Relaxed point defects in Y4CoGa12 (Im-3m)

Each is one defect in a periodic cell, named by the atoms that it adds and removes. Nearby atoms may have rearranged, and its site needn't be the most stable one. Unless it was free, the lattice is the bulk crystal's, which may come from another functional.

One Y vacancy (Co4Ga48Y15), relaxed in r2SCAN:
67
Lattice="-8.5147 -8.5147 0 -8.5147 0 8.5147 17.0295 17.0295 -17.0295" pbc="T T T"
Ga 12.644 12.644 -15.089
Y 14.901 14.901 -14.901
Ga 8.642 8.642 -14.712
Ga 8.628 10.643 -12.885
Ga 10.455 12.644 -12.9
Ga 4.268 6.699 -12.761
Ga 6.393 8.524 -12.781
Co 4.316 4.316 -12.714
Ga 8.523 8.523 -10.941
Ga 8.523 12.763 -10.65
Y 2.133 2.133 -10.63
Y 6.389 6.389 -10.64
Ga 4.249 8.524 -10.636
Y 6.386 10.643 -10.643
Y 10.643 14.901 -10.643
Ga 4.268 4.268 -10.33
Ga 2.129 4.264 -8.521
Ga 4.249 6.393 -8.506
Ga 6.088 8.523 -8.507
Co 8.509 8.509 -8.521
Ga 8.507 10.922 -8.522
Ga 6.379 12.763 -8.506
Ga 8.504 14.587 -8.526
Ga 2.317 8.642 -8.387
Ga 4.144 10.643 -8.402
Ga 4.265 4.265 -6.664
Y -2.115 2.133 -6.382
Y 2.129 2.129 -6.386
Ga -0.007 4.264 -6.386
Y 2.125 6.373 -6.39
Y 6.386 6.386 -6.386
Ga 4.144 8.628 -6.386
Ga -0.008 -0.008 -6.108
Ga 2.129 8.628 -4.371
Ga 4.13 10.455 -4.385
Co -4.252 -4.252 -4.252
Ga -2.136 0.008 -4.266
Ga -0.007 2.129 -4.251
Ga 0.009 6.393 -4.266
Ga 4.249 6.684 -4.265
Ga -1.815 4.268 -4.246
Ga 1.85 4.265 -4.25
Ga -0.011 -0.011 -2.442
Y -2.132 -2.132 -2.132
Ga -4.266 0.008 -2.136
Y -2.129 2.129 -2.129
Y 2.125 2.125 -2.142
Ga 0.009 4.249 -2.122
Y 2.129 6.386 -2.129
Ga -4.265 -4.265 -1.831
Co -0.058 -0.058 -0.058
Ga -8.507 -2.426 0.008
Ga -4.266 -2.136 0.008
Ga -6.108 -0.008 -0.008
Ga -2.442 -0.011 -0.011
Ga -4.251 2.129 -0.007
Ga -2.122 4.249 0.009
Ga -8.387 -6.197 0.128
Ga -6.386 -4.371 0.113
Ga -8.402 -4.371 2.129
Y -6.382 -2.115 2.133
Ga -4.251 -0.007 2.129
Y -2.142 2.125 2.125
Ga -10.346 -4.265 4.249
Ga -8.506 -2.136 4.249
Ga -12.764 -6.664 4.265
Ga -6.386 -0.007 4.264

One Co vacancy (Co3Ga48Y16), relaxed in r2SCAN:
67
Lattice="-8.5147 -8.5147 0 -8.5147 0 8.5147 17.0295 17.0295 -17.0295" pbc="T T T"
Ga 12.772 12.772 -15.187
Y 10.651 10.651 -14.893
Y 14.893 14.893 -14.893
Ga 8.515 8.515 -14.81
Ga 6.379 8.515 -12.765
Ga 8.515 10.651 -12.765
Ga 10.357 12.772 -12.772
Co 12.772 12.772 -12.772
Ga 12.772 15.187 -12.772
Ga 8.515 8.515 -10.93
Ga 4.265 8.515 -10.651
Ga 8.515 12.765 -10.651
Y 10.651 14.893 -10.651
Y 6.39 6.39 -10.64
Y 6.39 10.64 -10.64
Y 10.64 10.64 -10.64
Ga 4.257 4.257 -10.357
Ga 2.136 4.25 -8.515
Ga 4.265 6.379 -8.515
Ga 2.22 8.515 -8.515
Ga 6.099 8.515 -8.515
Co 8.515 8.515 -8.515
Ga 4.265 10.651 -8.515
Ga 8.515 10.93 -8.515
Ga 6.379 12.765 -8.515
Ga 8.515 14.81 -8.515
Ga 4.257 4.257 -6.673
Y 2.125 2.125 -6.39
Ga 0 4.25 -6.379
Y 2.137 6.378 -6.378
Y 6.39 6.39 -6.39
Ga 4.265 8.515 -6.379
Y 6.39 10.64 -6.39
Ga 0 0 -6.099
Ga -2.136 0 -4.265
Ga 0 2.136 -4.265
Ga -1.842 4.257 -4.257
Ga 1.842 4.257 -4.257
Co 4.257 4.257 -4.257
Ga 4.257 6.673 -4.257
Ga 4.257 10.357 -4.257
Ga 0 6.379 -4.25
Ga 2.136 8.515 -4.25
Ga 0 0 -2.22
Y -2.137 -2.137 -2.137
Ga -4.265 0 -2.136
Y -2.137 2.137 -2.137
Y 2.137 2.137 -2.137
Ga 0 4.265 -2.136
Y 2.125 6.39 -2.125
Ga -4.257 -4.257 -1.842
Ga -6.379 -4.25 0
Ga -4.265 -2.136 0
Ga -6.099 0 0
Ga -2.22 0 0
Ga -4.265 2.136 0
Ga 0 2.22 0
Ga -2.136 4.265 0
Ga 0 6.099 0
Ga -8.515 -4.25 2.136
Y -6.39 -2.125 2.125
Ga -4.265 0 2.136
Y -2.137 2.137 2.137
Ga -8.515 -2.136 4.25
Ga -6.379 0 4.25
Ga -10.357 -4.257 4.257
Ga -4.257 1.842 4.257

One Ga vacancy (Co4Ga47Y16), relaxed in r2SCAN:
67
Lattice="-8.5147 -8.5147 0 -8.5147 0 8.5147 17.0295 17.0295 -17.0295" pbc="T T T"
Y 14.884 14.898 -14.903
Ga 8.489 8.515 -14.615
Ga 6.31 8.515 -12.772
Ga 8.532 10.547 -12.772
Ga 10.361 12.742 -12.772
Ga 12.757 15.179 -12.772
Ga 8.489 8.515 -10.93
Ga 8.516 12.762 -10.65
Y 2.129 6.378 -10.635
Y 6.369 6.383 -10.641
Ga 4.244 8.515 -10.647
Y 6.369 10.646 -10.641
Ga 2.129 4.257 -8.515
Ga 0.002 6.104 -8.5
Ga 4.256 6.393 -8.505
Ga 2.411 8.515 -8.485
Ga 6.082 8.515 -8.493
Co 8.495 8.515 -8.513
Ga 4.256 10.637 -8.505
Ga 8.517 10.926 -8.529
Ga 6.386 12.772 -8.515
Ga 4.255 4.272 -6.668
Ga 4.255 12.758 -6.668
Y -2.112 2.131 -6.389
Y 2.129 2.137 -6.394
Ga 0.001 4.267 -6.379
Y 2.129 6.394 -6.379
Y 2.129 10.636 -6.379
Ga 4.24 8.515 -6.289
Ga -4.231 -1.842 -4.257
Ga -2.053 0 -4.257
Ga -4.231 1.842 -4.257
Ga 0.013 2.125 -4.257
Co -4.238 4.259 -4.257
Ga -1.824 4.279 -4.257
Ga 1.846 4.288 -4.257
Ga 0.017 6.483 -4.257
Ga -4.275 0 -2.225
Y -6.386 -6.378 -2.121
Y -2.112 2.131 -2.126
Ga 0.001 4.267 -2.135
Y 2.129 6.394 -2.136
Y 2.129 10.636 -2.136
Ga -4.26 -4.243 -1.846
Ga -4.26 4.243 -1.846
Ga -8.512 -6.104 0.014
Ga -6.386 -4.257 0
Ga -4.259 -2.122 -0.01
Ga -6.104 0 -0.03
Ga -2.433 0 -0.022
Co -0.02 0 -0.002
Ga -4.259 2.122 -0.01
Ga -2.129 4.257 0
Ga 0.002 6.104 -0.014
Ga -8.513 -4.267 2.135
Y -10.627 -2.131 2.126
Y -6.386 -2.137 2.121
Ga -4.27 0 2.132
Y -2.146 2.131 2.126
Ga -8.5 0 2.407
Co -12.753 -4.259 4.257
Ga -10.339 -4.279 4.257
Ga -8.502 -2.125 4.257
Ga -6.386 0 4.257
Ga -4.272 1.85 4.257
Ga -8.5 0 6.108
Y -10.627 -2.131 6.389

One interstitial H atom (Co2Ga24HY8), relaxed in r2SCAN with the lattice free:
35
Lattice="-8.5247 0 0 0 -8.524 -0.022 -8.5247 -8.502 8.502" pbc="T T T"
Ga -4.236 -6.409 -0.013
Ga -6.342 -4.259 -0.011
Ga -2.13 -4.259 -0.011
Ga -6.06 -0.026 0.018
Ga -2.412 -0.026 0.018
Ga -8.498 -5.958 0.114
Ga -4.236 -4.264 1.832
Ga -4.236 -8.525 2.112
Y -10.645 -6.385 2.128
Y -6.352 -6.385 2.128
Y -10.642 -2.145 2.137
Y -6.354 -2.145 2.137
Ga -8.498 -4.237 2.195
Ga -8.498 -8.515 2.367
Ga -8.498 -10.728 4.207
Ga -12.76 -10.364 4.234
Ga -10.654 -8.521 4.229
Ga -6.342 -8.521 4.229
Ga -8.498 -6.398 4.239
Co -12.76 -4.254 4.246
Ga -12.76 -6.669 4.276
Ga -10.355 -4.281 4.273
Ga -6.641 -4.281 4.273
Ga -8.498 -8.646 5.928
Ga -8.498 -12.771 6.367
Y -14.876 -10.66 6.355
Y -10.645 -10.66 6.355
Ga -12.76 -8.519 6.379
Y -14.927 -6.415 6.407
Y -10.594 -6.415 6.407
Ga -12.76 -12.808 6.639
H -8.498 -7.329 7.321
Co -8.498 -8.429 8.421
Ga -17.023 -10.899 8.485
Ga -12.76 -10.644 8.495

One interstitial N atom (Co4Ga48NY16), relaxed in r2SCAN with the lattice free:
69
Lattice="-8.5384 -8.5332 -0.0273 0 8.506 -8.5059 17.0768 17.0119 -17.0119" pbc="T T T"
Ga 12.81 21.249 -23.815
Co 12.81 21.102 -21.468
Ga 6.679 12.771 -21.293
Ga 8.559 14.886 -21.312
Ga 10.69 17 -21.304
Ga 12.81 18.755 -21.321
Ga 8.617 17.074 -19.473
Y 6.368 10.665 -19.211
Ga 8.559 12.752 -19.178
Y 10.694 14.876 -19.188
Ga 12.81 17.021 -19.15
Y 6.565 15 -19.064
Ga 8.539 10.911 -17.066
Ga 6.38 12.752 -17.068
Ga 10.69 12.76 -17.064
Ga 10.931 17.01 -17.054
Ga 14.688 17.01 -17.054
Ga 4.271 10.545 -17.039
Ga 8.617 14.591 -16.99
Ga 12.81 14.914 -17.043
Ga 4.271 12.731 -15.219
Ga 4.271 8.519 -15.013
Y 2.175 6.347 -14.893
Y 6.368 6.347 -14.893
Y 6.426 10.624 -14.934
Y 10.688 10.665 -14.893
Ga 8.55 12.771 -14.91
Y 6.412 14.891 -14.94
Ga 8.539 8.492 -14.647
Ga 1.864 4.265 -12.787
Ga -0.017 6.38 -12.806
Ga 2.162 8.49 -12.806
Ga 6.38 8.49 -12.806
Ga 4.271 10.339 -12.827
Ga 8.55 10.648 -12.787
Co 4.271 12.754 -12.804
Ga 6.687 12.768 -12.79
Ga 4.271 6.447 -12.708
Y 2.175 2.159 -10.705
Ga -0.017 4.246 -10.672
Y 2.131 10.618 -10.667
Y 6.412 10.618 -10.667
Ga 4.271 4.344 -10.605
Y 1.978 6.494 -10.558
N 4.271 6.466 -10.586
Ga 4.271 8.587 -10.494
Ga -4.267 4.227 -10.413
Ga 0.003 2.405 -8.56
Ga 2.162 4.246 -8.562
Ga -2.147 4.254 -8.558
Ga -6.129 0.064 -8.482
Ga -2.405 0.064 -8.482
Ga -4.267 2.17 -8.538
Ga -0.075 6.085 -8.484
Ga 4.271 6.558 -8.465
Co 8.54 8.512 -8.54
Ga -4.267 0.009 -6.376
Y 2.117 2.118 -6.428
Y -2.146 2.159 -6.387
Ga -0.007 4.265 -6.404
Y 2.131 6.385 -6.434
Ga 0.003 -0.014 -6.141
Ga -4.267 -1.867 -4.319
Ga -2.147 -0.012 -4.293
Ga -0.007 2.142 -4.281
Ga 1.856 4.262 -4.284
Ga -0.075 0.062 -2.461
Y -2.152 -2.136 -2.176
Co 0.003 0.006 -0.034

One interstitial He atom (Co4Ga48HeY16), relaxed in r2SCAN with the lattice free:
69
Lattice="8.5388 8.5388 0 -8.5387 0 -8.5573 -17.0774 17.0774 -17.1146" pbc="T T T"
Y -14.916 23.446 -23.501
Ga -19.222 17.066 -21.397
Ga -17.075 19.213 -21.397
Ga -15.22 21.336 -21.375
Ga -12.806 23.75 -21.375
Ga -17.075 17.066 -19.542
Ga -12.806 21.335 -19.265
Y -14.966 19.176 -19.219
Y -10.646 19.176 -19.219
Y -10.646 23.496 -19.219
Ga -17.01 10.924 -17.119
Ga -14.964 12.797 -17.119
Ga -17.01 14.67 -17.119
Ga -12.806 14.955 -17.119
Ga -14.679 17.001 -17.119
Ga -10.933 17.001 -17.119
Co -17.075 17.066 -17.119
Ga -12.806 18.947 -17.119
He -12.806 21.336 -17.119
Ga -10.417 21.336 -17.119
Ga -12.806 12.797 -15.393
Ga -12.806 8.543 -14.971
Ga -8.551 12.797 -14.971
Ga -12.806 17.052 -14.971
Y -10.646 19.176 -15.018
Ga -8.522 21.336 -14.971
Y -10.696 10.687 -14.944
Y -10.696 14.907 -14.944
Y -6.377 19.226 -14.944
Ga -8.537 17.066 -14.695
Co -12.806 12.797 -13.033
Ga -12.806 6.673 -12.862
Ga -6.682 12.797 -12.862
Ga -10.683 8.528 -12.84
Ga -8.537 10.674 -12.84
Ga -10.392 12.797 -12.818
Ga -8.537 14.92 -12.84
Ga -6.39 17.066 -12.84
Ga -4.267 18.921 -12.818
Co -4.267 12.797 -12.647
Ga -8.537 8.528 -10.985
Y -10.696 6.368 -10.737
Y -6.427 6.418 -10.662
Y -6.377 10.687 -10.737
Ga -8.522 12.797 -10.71
Y -6.377 14.907 -10.737
Ga -4.267 17.052 -10.71
Ga -4.267 12.797 -10.288
Ga -6.657 4.258 -8.562
Ga -4.267 6.648 -8.562
Co -8.537 8.528 -8.562
Ga -6.14 8.593 -8.562
Ga -2.394 8.593 -8.562
Ga -4.267 10.638 -8.562
Ga -0.063 10.924 -8.562
Ga -2.108 12.797 -8.562
Ga -0.063 14.67 -8.562
Y -6.427 2.098 -6.461
Y -6.427 6.418 -6.461
Y -2.107 6.418 -6.461
Ga -4.267 4.258 -6.416
Ga 0.002 8.528 -6.138
Ga -4.267 1.844 -4.305
Ga -1.853 4.258 -4.305
Ga 0.002 6.382 -4.283
Ga 2.148 8.528 -4.283
Y -2.157 2.148 -2.18
Ga -0.013 4.258 -2.152
Ga 4.271 8.543 -2.152

One interstitial C atom (CCo4Ga48Y16), relaxed in r2SCAN with the lattice free:
69
Lattice="-8.5546 -8.5316 0.0289 0 8.5028 8.5027 -17.1092 -17.0055 -17.0055" pbc="T T T"
Y -23.563 -23.447 -14.917
Y -19.22 -19.117 -14.922
Ga -17.102 -14.874 -12.763
Ga -15.229 -12.778 -12.758
Ga -21.372 -18.894 -12.741
Ga -19.229 -17.038 -12.738
Ga -17.102 -12.773 -10.662
Y -23.563 -19.121 -10.592
Ga -21.348 -17.058 -10.626
Y -19.224 -14.917 -10.619
Ga -12.92 -12.707 -10.332
Ga -23.244 -17.024 -8.512
Ga -21.348 -14.909 -8.477
Ga -17.102 -14.65 -8.472
Ga -19.229 -12.798 -8.497
Ga -14.976 -12.798 -8.497
Ga -17.102 -11.057 -8.49
Ga -12.834 -10.638 -8.515
Ga -10.961 -8.52 -8.513
Co -17.102 -8.72 -8.313
Ga -21.372 -12.795 -6.642
Ga -17.102 -12.782 -6.377
Y -14.984 -10.614 -6.419
Ga -12.834 -8.518 -6.395
Y -10.687 -6.402 -6.358
Ga -17.102 -8.543 -5.976
Ga -18.986 -12.716 -4.317
Ga -15.218 -12.716 -4.317
Ga -17.102 -10.656 -4.251
Ga -12.92 -6.701 -4.326
Ga -8.548 -6.265 -4.297
Co -12.831 -4.279 -4.251
Ga -12.832 -10.391 -4.238
Ga -14.976 -8.535 -4.235
Ga -10.705 -8.541 -4.243
Ga -17.102 -8.561 -2.383
Ga -8.548 -4.234 -2.265
Ga -8.548 -8.41 -2.181
Y -10.892 -6.293 -2.237
C -8.548 -6.32 -2.21
Ga -12.856 -8.555 -2.124
Y -14.981 -6.414 -2.116
Y -10.687 -2.172 -2.128
Y -6.408 -2.172 -2.128
Ga -8.548 -6.349 -0.12
Ga -10.961 -8.521 -0.009
Ga -12.856 -6.407 0.025
Ga -10.705 -4.288 0.01
Ga -6.39 -4.288 0.01
Ga -8.548 -2.464 0.025
Ga -4.262 -2.135 -0.012
Co -8.548 -0.043 0.016
Ga -6.134 -0.018 -0.01
Ga -12.832 -4.292 1.861
Y -10.641 -6.441 2.088
Y -10.704 -2.161 2.133
Y -6.391 -2.161 2.133
Ga -4.262 -0.015 2.108
Y -6.408 2.1 2.144
Ga -8.548 -4.267 2.177
Ga -8.548 -0.052 2.436
Ga -8.548 -2.205 4.239
Ga -4.175 1.802 4.177
Ga -1.866 4.227 4.248
Ga -6.39 -0.038 4.26
Co -4.264 4.223 4.252
Y -6.203 2.209 6.266
Y -10.641 -2.116 6.414
Ga -4.175 4.298 6.673

One interstitial F atom (Co4FGa48Y16), relaxed in r2SCAN with the lattice free:
69
Lattice="-8.5402 -8.5331 0 -0.0141 8.5472 8.5422 17.0804 17.0662 -17.0844" pbc="T T T"
Ga 12.816 12.833 -15.224
Ga 8.559 8.557 -14.652
Ga 6.407 8.518 -12.813
Ga 8.55 10.679 -12.813
Ga 10.381 12.76 -12.813
Ga 13.216 14.942 -12.813
Ga 8.559 8.557 -10.973
Ga 8.541 12.798 -10.676
Y 10.66 14.963 -10.688
Y 14.932 19.208 -10.698
Ga 12.845 17.093 -10.529
Ga 4.276 4.3 -10.402
Ga 8.514 10.93 -8.554
Ga 10.68 12.817 -8.571
Ga 8.555 14.632 -8.591
Ga 14.924 21.323 -8.551
Ga 4.252 6.403 -8.541
Ga 6.123 8.573 -8.502
Co 8.525 17.05 -8.531
Ga 10.937 17.069 -8.524
Ga 12.81 19.206 -8.535
Y 2.125 2.156 -6.459
Y 6.477 14.991 -6.52
Y 6.378 6.376 -6.418
Ga 4.258 8.518 -6.406
Y 6.364 10.7 -6.381
Ga 8.527 12.806 -6.418
Y 10.651 14.933 -6.427
Y 10.684 19.212 -6.394
Ga -0.049 -0.013 -6.152
Ga -2.13 -0.013 -4.27
Ga -0.069 2.354 -4.27
Ga 1.871 4.296 -4.27
Ga 4.243 6.656 -4.27
Ga 2.115 8.515 -4.27
Ga 4.26 10.28 -4.27
Co 4.256 12.658 -4.27
Ga 6.67 12.85 -4.27
Ga 8.532 14.952 -4.27
Ga -0.049 -0.013 -2.389
Y 6.364 10.7 -2.16
Y -6.416 -6.377 -2.082
Y -2.163 -2.157 -2.123
Ga -0.013 4.273 -2.123
Y 2.111 6.399 -2.114
Ga 4.258 8.518 -2.135
Y 2.144 10.679 -2.146
Y 6.477 14.991 -2.021
Ga -6.4 -4.25 0.031
Ga -4.288 -2.131 0
Ga -2.417 0.04 -0.039
Ga -0.026 2.397 0.014
Ga -2.156 4.256 0.01
Co -0.016 8.517 -0.01
Ga 2.397 8.536 -0.017
Ga 4.27 10.673 -0.006
Ga 0.015 6.099 0.05
Ga 4.25 12.806 1.851
Ga -4.236 0.027 1.988
Ga 0.001 4.265 2.135
Y 2.12 6.43 2.147
Y -2.148 2.142 2.157
F -5.755 -1.36 4.272
Ga -4.341 1.794 4.272
Co -4.283 4.238 4.272
Ga -1.874 4.269 4.272
Ga -0.103 6.354 4.272
Ga 1.679 8.933 4.272
Ga -4.291 4.273 6.693

One interstitial B atom (BCo4Ga48Y16), relaxed in r2SCAN with the lattice free:
69
Lattice="0 -8.6037 -8.48 8.5077 0 8.4801 -17.0155 -17.2073 -16.9601" pbc="T T T"
Ga -15.225 -21.59 -21.199
Co -12.842 -21.533 -21.199
Y -14.831 -19.473 -19.094
Ga -12.704 -21.562 -18.799
Ga -10.64 -21.56 -16.986
Ga -12.76 -19.393 -16.959
Ga -8.506 -23.417 -16.948
Ga -8.506 -19.658 -16.894
Ga -10.922 -17.215 -16.911
Co -8.506 -17.232 -16.939
Ga -8.506 -21.567 -14.861
Y -10.688 -19.473 -14.825
Ga -12.729 -17.22 -14.841
Y -14.865 -15.082 -14.842
Y -10.546 -15.106 -14.768
Y -6.466 -15.106 -14.768
Ga -8.506 -17.408 -14.546
Ga -8.506 -19.507 -12.719
Ga -10.594 -17.319 -12.719
Ga -6.417 -17.319 -12.719
B -8.506 -16.19 -12.719
Ga -12.74 -15.37 -12.719
Ga -4.271 -15.37 -12.719
Ga -8.506 -14.187 -12.719
Ga -8.506 -17.408 -10.892
Y -10.546 -15.106 -10.67
Y -6.466 -15.106 -10.67
Ga -4.282 -17.22 -10.598
Y -2.147 -15.082 -10.596
Y -2.181 -10.87 -10.614
Y -2.111 -19.291 -10.535
Ga -8.506 -12.84 -10.471
Ga -4.308 -12.958 -10.319
Ga -6.089 -17.215 -8.528
Ga -4.252 -15.09 -8.479
Ga -6.371 -12.956 -8.506
Ga -2.132 -12.956 -8.452
Ga -4.252 -10.789 -8.479
Ga -6.089 -8.611 -8.431
Ga -4.196 -12.958 -6.639
Ga 0.002 -12.84 -6.487
Y -2.111 -10.687 -6.423
Ga -4.282 -8.616 -6.361
Y -2.147 -6.479 -6.362
Y -6.323 -10.87 -6.345
Ga 0.002 -8.585 -6.072
Ga -1.99 -12.719 -4.239
Ga 1.994 -12.719 -4.239
Ga 0.002 -10.72 -4.239
Ga -4.213 -10.495 -4.239
Ga 4.217 -10.495 -4.239
Ga -2.144 -8.605 -4.239
Ga 2.148 -8.605 -4.239
Ga 0.002 -6.496 -4.239
Ga -1.787 -4.383 -4.239
Co -4.169 -4.326 -4.239
Ga 0.002 -8.585 -2.406
Y 2.115 -10.687 -2.055
Ga 4.286 -8.616 -2.118
Y 2.151 -6.479 -2.116
Ga 0.002 -4.36 -2.097
Ga 0.002 -2.451 -0.064
Ga 6.093 -8.611 -0.048
Ga 4.256 -6.486 0.001
Ga 0.002 -6.209 -0.01
Ga 2.136 -4.353 0.028
Co 0.002 -0.024 -0.02
Ga 4.2 -4.354 1.841
Y 2.115 -2.084 2.057
